Relaxed surfaces of TeS15Cd16 (Im-3m)

Miller indices refer to the conventional cell with roughly a = 10.9 Å. A slab's termination, or an adsorbate's site, needn't be the most stable one. Unless it was free, the lattice is the bulk crystal's, which may come from another functional.

A (100) slab (32 Cd, 30 S and 2 Te atoms), relaxed in r2SCAN+rVV10 with the first 32 atoms held:
64
Lattice="10.9432 0 0 0 10.9432 0 0 0 22.7173" pbc="T T F"
Te 0 0 10.056
Cd 2.866 0 10.056
S 5.472 0 10.056
Cd 8.077 0 10.056
Cd 5.472 2.736 10.056
S 2.761 2.761 10.056
S 8.182 2.761 10.056
Cd 0 2.866 10.056
S 0 5.472 10.056
Cd 2.736 5.472 10.056
S 5.472 5.472 10.056
Cd 8.207 5.472 10.056
Cd 0 8.077 10.056
S 2.761 8.182 10.056
Cd 5.472 8.207 10.056
S 8.182 8.182 10.056
Cd 5.472 5.472 12.662
S 2.761 0 12.817
Cd 5.472 0 12.792
S 8.182 0 12.817
Cd 2.736 2.736 12.792
S 5.472 2.711 12.766
Cd 8.207 2.736 12.792
S 0 2.761 12.817
Cd 0 5.472 12.792
S 2.711 5.472 12.766
S 8.233 5.472 12.766
S 0 8.182 12.817
Cd 2.736 8.207 12.792
S 5.472 8.233 12.766
Cd 8.207 8.207 12.792
Cd 0 0 12.921
S 10.684 2.465 7.07
S 3.014 0.226 7.215
S 0.264 8.413 7.156
S 7.927 10.652 7.204
Cd 10.569 10.891 7.175
S 5.738 2.97 7.263
S 2.486 5.181 7.263
S 8.469 5.693 7.26
S 5.222 7.925 7.253
Cd 5.493 0.315 7.354
Cd 2.374 2.672 7.439
Cd 8.245 3.027 7.418
Cd 5.144 5.426 7.407
Cd 0.028 5.767 7.352
Cd 7.879 8.152 7.426
Cd 2.753 8.519 7.426
Cd 2.739 0.146 15.439
Cd 5.477 2.703 15.405
Cd 10.835 2.737 15.441
Cd 2.588 5.466 15.408
Cd 8.335 5.626 15.432
Cd 5.306 8.322 15.425
Cd 0.023 8.351 15.444
Cd 8.139 10.934 15.444
S 2.91 2.904 15.521
S 2.53 8.033 15.55
S 0.203 0.202 15.611
S 8.047 2.505 15.553
S 10.822 5.267 15.609
S 8.451 8.424 15.565
S 5.277 10.835 15.605
Te 5.665 5.666 16.13

A (310) slab (48 Cd, 45 S and 3 Te atoms), relaxed in r2SCAN+rVV10 with the first 40 atoms held:
96
Lattice="10.9432 0 0 -5.4716 17.3027 0 0 0 26.5079" pbc="T T F"
Cd 0 4.202 11.491
S 2.761 4.302 11.524
Cd 5.472 4.326 11.532
S 8.182 4.302 11.524
Cd 0 12.977 11.532
S -2.711 12.969 11.556
S 2.711 12.969 11.556
Cd 5.472 12.936 11.655
Te 0 6.921 12.397
Cd 2.866 6.921 12.397
S 5.472 6.921 12.397
Cd 8.077 6.921 12.397
Cd -2.736 15.572 12.397
S 0 15.556 12.365
Cd 2.736 15.572 12.397
S 5.472 15.588 12.429
Cd 5.472 0.906 13.139
S 2.711 0.873 13.238
S 8.233 0.873 13.238
Cd 0 0.865 13.262
S -2.761 9.54 13.27
S 2.761 9.54 13.27
Cd 5.472 9.517 13.262
Cd 0 9.64 13.303
S 0 3.429 14.143
Cd 2.736 3.461 14.127
S 5.472 3.493 14.111
Cd 8.207 3.461 14.127
Cd -2.736 12.112 14.127
S 0 12.112 14.127
Cd 2.736 12.112 14.127
S 5.472 12.112 14.127
S 2.761 6.048 15.016
S 8.182 6.048 15.016
Cd 5.472 6.056 14.992
Cd 0 14.584 14.951
S -2.761 14.683 14.984
S 2.761 14.683 14.984
Cd 5.472 14.707 14.992
Cd 0 6.015 15.115
S 5.472 0.347 7.286
S 5.472 17.242 7.412
Cd 2.708 0.323 7.563
Cd 8.235 0.323 7.563
S 2.534 2.841 8.036
S 8.41 2.841 8.036
Cd 0 2.527 8.172
Cd 5.472 2.709 8.17
S 5.472 5.105 8.885
S 0 5.496 8.862
Cd 2.707 5.312 9.099
Cd 8.236 5.312 9.099
Cd 0 7.902 9.717
S 2.942 7.871 9.743
S 8.001 7.871 9.743
S -2.661 16.482 9.835
S 2.661 16.482 9.835
Cd 0 16.666 9.785
Cd 5.472 7.865 9.88
Cd 5.472 16.541 9.884
Cd 2.739 1.77 10.606
Cd 8.204 1.77 10.606
S 0 10.382 10.556
S 5.472 1.806 10.723
S 5.472 10.529 10.722
S 0 1.748 10.763
Cd -2.744 10.386 10.818
Cd 2.744 10.386 10.818
Cd -2.828 17.296 15.701
Cd 2.828 17.296 15.701
S 0 8.57 15.791
S 5.472 8.645 15.753
S 5.472 17.161 15.835
Cd 2.73 8.604 15.894
Cd 8.213 8.604 15.894
Te 0 17.161 16.439
Cd 0 2.571 16.604
Cd 5.472 2.675 16.615
Cd 5.472 11.15 16.608
S 2.543 2.581 16.729
S 8.4 2.581 16.729
S -2.592 11.175 16.685
S 2.592 11.175 16.685
Cd 0 10.985 16.774
Cd 2.75 5.102 17.462
Cd 8.193 5.102 17.462
S 5.472 4.999 17.562
S 0 5.283 17.702
Cd 0 7.691 18.344
Cd 5.472 7.85 18.321
S 2.953 7.559 18.489
S 7.99 7.559 18.489
Cd -2.644 10.068 19.01
Cd 2.644 10.068 19.01
S 0 9.999 19.338
Te 5.472 10.819 19.395
